Computed properties of BaSrCuP2 (Cmc21)

BaSrCuP2 was derived from BaSrZnP2 (Cmc21; itself a constructed crystal) by replacing Zn by Cu.

We optimised the atoms and lattice with plane-wave r2SCAN in VASP, keeping the symmetry. For comparison we relaxed it with PBEsol (Quantum ESPRESSO) and the machine-learned potential SevenNet-l3i5.

Computing times, on virtual CPUs of a shared Intel Xeon server
Method | k-points | One run
r2SCAN (VASP) | 7×4×7 | not given
r2SCAN (GPAW) | 7×4×7 | 8.6 min on 8 CPUs
PBEsol (Quantum ESPRESSO) | 7×4×7 | not given
HSE06 (VASP) | 4×2×4 | not given
SevenNet-l3i5 | n/a | under 1 s on 1 CPU
One run is the wall time to compute the 10-atom cell from scratch, at fixed geometry with those k-points, plus any analysis of its bands, orbitals and charges, which differs between methods.

The formation energy's elemental references include orthorhombic P. The density of states is a broadened average over interpolated bands, and can be 20% or more from the value at the Fermi level itself.

The crystal is orthorhombic (Cmc21). Its primitive cell in POSCAR format:
BaSrCuP2
1.0
4.1408 0 0
0 0 7.4581
2.0704 -8.8137 0
P Cu Sr Ba
4 2 2 2
Direct
0.1479 0.1017 0.7041
0.8521 0.6017 0.2959
0.4252 0.0099 0.1497
0.5748 0.5099 0.8503
0.3849 0.7157 0.2302
0.6151 0.2157 0.7698
0.0239 0.8097 0.9522
0.9761 0.3097 0.0478
0.2142 0.4983 0.5716
0.7858 0.9983 0.4284

Formation energy (eV/atom): r2SCAN gives −0.922, PBEsol gives −0.788, SevenNet-l3i5 gives −0.802
Volume per atom (Å³): r2SCAN gives 27.22, PBEsol gives 26.01, SevenNet-l3i5 gives 27.29
Bulk modulus (GPa): SevenNet-l3i5 gives 40
Density of states at E_F (states/eV per atom): r2SCAN gives 0.57, PBEsol gives 0.61

It has no band gap in r2SCAN, and the states at the Fermi level are mainly P p and Cu d.

At 0 K, SevenNet-l3i5 finds no imaginary vibration in a supercell of 80 atoms.